Relaxed structures: Im-3m Ta(110) on F-43m ZnSe(110)

6 cells of Ta(110) on 2 of ZnSe(110), with [1-1-1] along [001]; the film is strained by −1.1% and −1.1% in the plane and +1.2% along its normal. The learned potential PET-MAD placed the film on the substrate, for up to three pairs of terminations. DFT then relaxed up to 6 Å on each side of the interface, with the rest of the substrate held and the rest of the film rigid, and the same atoms of each slab alone.

The interface (Se20Ta30Zn20), relaxed in r2SCAN+rVV10:
70
Lattice="0 5.6447 0 -7.9828 0 0 0 0 43.2" pbc="T T F"
Se -3.995 4.357 6.781
Se -0.003 4.357 6.781
Zn -5.992 3.236 7.414
Zn -2 3.236 7.414
Zn -3.991 5.633 8.85
Zn 0.001 5.633 8.85
Se -5.988 1.408 8.951
Se -1.996 1.408 8.951
Zn -5.986 2.833 10.95
Zn -1.994 2.833 10.95
Se -3.991 4.252 10.906
Se 0 4.252 10.906
Zn -3.991 0 12.919
Zn 0 0 12.919
Se -5.987 1.411 12.919
Se -1.996 1.411 12.919
Zn -5.987 2.822 14.915
Zn -1.996 2.822 14.915
Se -3.991 4.234 14.915
Se 0 4.234 14.915
Zn -3.991 0 16.911
Zn 0 0 16.911
Se -5.987 1.411 16.911
Se -1.996 1.411 16.911
Zn -5.987 2.822 18.906
Zn -1.996 2.822 18.906
Se -3.991 4.234 18.906
Se 0 4.234 18.906
Zn -3.945 0.052 20.87
Se -6.006 1.356 20.865
Se -1.965 1.447 20.931
Zn -0.036 5.624 20.908
Zn -6.084 2.908 22.69
Se -3.982 4.136 22.733
Zn -1.965 2.776 23.021
Se -0.039 4.339 22.977
Se -2.059 1.318 25.041
Se -6.36 2.018 25.028
Zn -4.216 4.674 25.037
Zn -6.902 5.089 25.08
Ta -0.228 1.666 26.97
Ta -5.521 0.657 27.119
Ta -2.864 2.723 27.127
Ta -5.556 3.525 27.067
Ta -2.877 5.488 27.134
Ta -0.292 4.487 27.359
Ta -1.538 0.763 29.445
Ta -6.899 2.615 29.423
Ta -4.22 1.694 29.463
Ta -1.595 3.571 29.521
Ta -4.236 4.511 29.454
Ta -6.865 5.438 29.468
Ta -5.561 0.755 31.81
Ta -0.24 1.696 31.81
Ta -2.901 2.636 31.81
Ta -5.561 3.577 31.81
Ta -0.24 4.518 31.81
Ta -2.901 5.459 31.81
Ta -1.571 0.755 34.195
Ta -4.231 1.696 34.195
Ta -6.892 2.637 34.195
Ta -1.571 3.578 34.195
Ta -4.231 4.519 34.195
Ta -6.892 5.459 34.195
Ta -5.562 0.752 36.43
Ta -0.241 1.693 36.43
Ta -2.901 2.634 36.43
Ta -5.562 3.575 36.43
Ta -0.241 4.515 36.43
Ta -2.901 5.456 36.43

The strained slab of Im-3m Ta(110) alone (Ta30), relaxed in r2SCAN+rVV10:
30
Lattice="0 5.6447 0 -7.9828 0 0 0 0 22.4" pbc="T T F"
Ta -5.55 0.723 6.609
Ta -0.228 1.664 6.609
Ta -2.889 2.605 6.609
Ta -5.55 3.546 6.609
Ta -0.228 4.486 6.609
Ta -2.889 5.427 6.609
Ta -1.559 0.723 8.866
Ta -4.22 1.664 8.866
Ta -6.881 2.604 8.866
Ta -1.559 3.545 8.866
Ta -4.22 4.486 8.866
Ta -6.881 5.427 8.866
Ta -5.55 0.723 11.201
Ta -0.228 1.663 11.201
Ta -2.889 2.604 11.201
Ta -5.55 3.545 11.201
Ta -0.228 4.486 11.201
Ta -2.889 5.426 11.201
Ta -1.559 0.723 13.586
Ta -4.22 1.664 13.586
Ta -6.881 2.605 13.586
Ta -1.559 3.546 13.586
Ta -4.22 4.486 13.586
Ta -6.881 5.427 13.586
Ta -5.551 0.72 15.821
Ta -0.229 1.661 15.821
Ta -2.89 2.602 15.821
Ta -5.551 3.543 15.821
Ta -0.229 4.483 15.821
Ta -2.89 5.424 15.821
